Relaxed structures from a DFT study of Ga on Ru's site at the basal ⟨a⟩ edge dislocation in Ru (P63/mmc)

They can include metastable forms and reference structures, such as a clean host or a free molecule. Learned potentials proposed many of the starting structures, and made any amorphous part.

The defect in the perfect supercell (GaRu255), relaxed in PBEsol with the first 18 atoms held:
256
Lattice="21.528 0 0 10.764 16.9908 0 0 0 9.3219" pbc="T T T"
Ru 9.419 6.372 0.775
Ru 12.11 6.372 0.775
Ru 20.183 10.619 0.775
Ru 22.874 10.619 0.775
Ru 10.764 0 1.555
Ru 10.764 4.248 1.555
Ru 21.528 12.743 1.555
Ru 10.764 2.124 3.106
Ru 21.528 14.867 3.106
Ru 9.419 6.372 5.436
Ru 12.11 6.372 5.436
Ru 20.183 10.619 5.436
Ru 22.874 10.619 5.436
Ru 10.764 0 6.216
Ru 10.764 4.248 6.216
Ru 21.528 12.743 6.216
Ru 10.764 2.124 7.767
Ru 21.528 14.867 7.767
Ru 4.037 2.128 0.77
Ru 6.728 2.122 0.775
Ru 9.417 2.124 0.774
Ru 12.11 2.123 0.774
Ru 14.8 2.122 0.775
Ru 17.491 2.127 0.771
Ru 20.18 2.159 0.77
Ru 22.877 2.159 0.771
Ru 4.039 6.374 0.773
Ru 6.728 6.372 0.774
Ru 14.8 6.372 0.773
Ru 17.49 6.374 0.773
Ru 20.182 6.375 0.774
Ru 22.874 6.375 0.774
Ru 6.726 10.617 0.773
Ru 9.418 10.616 0.773
Ru 12.11 10.616 0.773
Ru 14.803 10.617 0.774
Ru 17.492 10.619 0.774
Ru 25.564 10.619 0.773
Ru 9.416 14.833 0.77
Ru 12.111 14.834 0.77
Ru 14.801 14.864 0.771
Ru 17.492 14.87 0.775
Ru 20.181 14.868 0.774
Ru 22.874 14.868 0.774
Ru 25.564 14.869 0.775
Ru 28.254 14.863 0.771
Ga 0.002 0.001 1.552
Ru 2.714 0 1.559
Ru 5.367 0.001 1.552
Ru 8.076 0.001 1.554
Ru 13.453 0 1.554
Ru 16.163 -0.001 1.552
Ru 18.816 -0.001 1.557
Ru 5.384 4.249 1.553
Ru 8.075 4.246 1.553
Ru 13.454 4.246 1.554
Ru 16.146 4.249 1.553
Ru 21.529 4.239 1.552
Ru 2.697 4.256 1.553
Ru 18.832 4.256 1.553
Ru 5.383 8.496 1.554
Ru 8.073 8.492 1.554
Ru 10.765 8.504 1.553
Ru 13.456 8.491 1.553
Ru 16.147 8.495 1.554
Ru 18.838 8.5 1.553
Ru 21.529 8.487 1.555
Ru 24.22 8.499 1.554
Ru 8.069 12.734 1.553
Ru 13.461 12.735 1.553
Ru 16.147 12.742 1.553
Ru 18.839 12.745 1.553
Ru 24.219 12.745 1.554
Ru 26.91 12.741 1.554
Ru 10.765 12.752 1.552
Ru 2.691 2.124 3.102
Ru 5.382 2.127 3.105
Ru 8.072 2.125 3.104
Ru 13.455 2.124 3.104
Ru 16.146 2.126 3.104
Ru 18.838 2.123 3.103
Ru 21.528 2.158 3.106
Ru 5.382 6.372 3.104
Ru 8.073 6.372 3.104
Ru 10.765 6.368 3.104
Ru 13.455 6.371 3.104
Ru 16.146 6.371 3.104
Ru 18.838 6.367 3.103
Ru 21.529 6.375 3.104
Ru 24.218 6.367 3.102
Ru 8.073 10.624 3.103
Ru 10.764 10.616 3.103
Ru 13.454 10.624 3.103
Ru 16.146 10.62 3.103
Ru 18.837 10.62 3.105
Ru 21.528 10.623 3.104
Ru 24.219 10.619 3.104
Ru 26.91 10.619 3.104
Ru 10.764 14.832 3.106
Ru 13.455 14.867 3.103
Ru 16.146 14.866 3.104
Ru 18.837 14.867 3.104
Ru 24.22 14.866 3.104
Ru 26.91 14.864 3.105
Ru 29.602 14.867 3.103
Ru 1.366 0.001 3.896
Ru 4.039 0 3.883
Ru 6.729 0 3.883
Ru 9.418 0 3.885
Ru 12.112 -0.001 3.884
Ru 14.801 0 3.883
Ru 17.492 0 3.882
Ru 20.165 0 3.895
Ru 4.036 4.246 3.883
Ru 6.729 4.248 3.884
Ru 9.419 4.247 3.885
Ru 12.11 4.247 3.885
Ru 14.801 4.247 3.883
Ru 17.493 4.246 3.881
Ru 20.18 4.256 3.885
Ru 22.878 4.257 3.886
Ru 6.729 8.495 3.884
Ru 9.419 8.491 3.884
Ru 12.111 8.491 3.884
Ru 14.801 8.495 3.883
Ru 17.493 8.496 3.883
Ru 20.183 8.5 3.884
Ru 22.875 8.5 3.884
Ru 25.564 8.495 3.884
Ru 9.415 12.734 3.885
Ru 12.113 12.735 3.886
Ru 14.801 12.745 3.882
Ru 17.492 12.744 3.884
Ru 20.183 12.744 3.886
Ru 22.874 12.744 3.885
Ru 25.564 12.743 3.884
Ru 28.257 12.745 3.883
Ru 4.036 2.124 5.434
Ru 6.728 2.124 5.434
Ru 9.418 2.124 5.435
Ru 12.11 2.123 5.436
Ru 14.799 2.123 5.434
Ru 17.492 2.124 5.433
Ru 20.182 2.13 5.433
Ru 22.875 2.13 5.432
Ru 4.037 6.373 5.434
Ru 6.728 6.371 5.434
Ru 14.801 6.37 5.433
Ru 17.491 6.372 5.433
Ru 20.182 6.375 5.435
Ru 22.875 6.375 5.435
Ru 6.727 10.618 5.433
Ru 9.418 10.616 5.434
Ru 12.111 10.616 5.435
Ru 14.802 10.619 5.433
Ru 17.492 10.62 5.433
Ru 25.565 10.62 5.434
Ru 9.418 14.861 5.433
Ru 12.11 14.861 5.433
Ru 14.8 14.867 5.434
Ru 17.492 14.868 5.434
Ru 20.182 14.868 5.436
Ru 22.873 14.868 5.436
Ru 25.564 14.868 5.433
Ru 28.256 14.867 5.434
Ru 0.001 0.001 6.208
Ru 2.675 -0.001 6.214
Ru 5.385 0 6.216
Ru 8.073 0 6.215
Ru 13.456 0 6.214
Ru 16.144 0 6.214
Ru 18.855 0 6.214
Ru 5.383 4.247 6.214
Ru 8.074 4.248 6.215
Ru 13.455 4.248 6.215
Ru 16.146 4.247 6.214
Ru 18.837 4.25 6.213
Ru 21.529 4.248 6.214
Ru 2.693 4.251 6.213
Ru 5.383 8.495 6.214
Ru 8.074 8.495 6.214
Ru 10.765 8.494 6.216
Ru 13.456 8.495 6.214
Ru 16.147 8.496 6.214
Ru 18.838 8.496 6.214
Ru 21.529 8.497 6.216
Ru 24.221 8.496 6.214
Ru 8.073 12.741 6.213
Ru 10.765 12.743 6.215
Ru 13.457 12.741 6.214
Ru 16.148 12.743 6.214
Ru 18.838 12.743 6.215
Ru 24.219 12.743 6.215
Ru 26.91 12.743 6.214
Ru 2.693 2.127 7.761
Ru 5.382 2.124 7.763
Ru 8.072 2.124 7.765
Ru 13.455 2.123 7.765
Ru 16.146 2.124 7.764
Ru 18.836 2.127 7.762
Ru 21.528 2.125 7.764
Ru 5.382 6.372 7.764
Ru 8.073 6.371 7.765
Ru 10.764 6.372 7.765
Ru 13.455 6.371 7.765
Ru 16.146 6.372 7.764
Ru 18.836 6.376 7.763
Ru 21.529 6.368 7.765
Ru 24.22 6.375 7.764
Ru 8.072 10.616 7.763
Ru 10.764 10.623 7.766
Ru 13.456 10.616 7.763
Ru 16.147 10.619 7.765
Ru 18.837 10.62 7.766
Ru 21.528 10.619 7.766
Ru 24.218 10.62 7.765
Ru 26.91 10.619 7.765
Ru 10.765 14.866 7.764
Ru 13.457 14.864 7.763
Ru 16.146 14.866 7.764
Ru 18.837 14.867 7.765
Ru 24.219 14.867 7.765
Ru 26.911 14.868 7.764
Ru 29.6 14.864 7.763
Ru 1.349 0 8.522
Ru 4.035 0 8.544
Ru 6.728 0 8.543
Ru 9.417 0.001 8.545
Ru 12.112 0 8.546
Ru 14.802 0 8.544
Ru 17.494 -0.001 8.544
Ru 20.181 -0.001 8.521
Ru 4.038 4.248 8.544
Ru 6.728 4.248 8.545
Ru 9.419 4.247 8.546
Ru 12.11 4.247 8.546
Ru 14.802 4.247 8.545
Ru 17.491 4.247 8.544
Ru 20.182 4.257 8.539
Ru 22.875 4.257 8.539
Ru 6.728 8.494 8.545
Ru 9.419 8.491 8.545
Ru 12.11 8.491 8.545
Ru 14.802 8.494 8.545
Ru 17.491 8.496 8.545
Ru 20.183 8.5 8.545
Ru 22.874 8.499 8.545
Ru 25.566 8.497 8.545
Ru 9.418 12.733 8.539
Ru 12.112 12.734 8.539
Ru 14.802 12.743 8.545
Ru 17.492 12.744 8.546
Ru 20.183 12.744 8.546
Ru 22.874 12.744 8.546
Ru 25.566 12.743 8.546
Ru 28.255 12.743 8.544
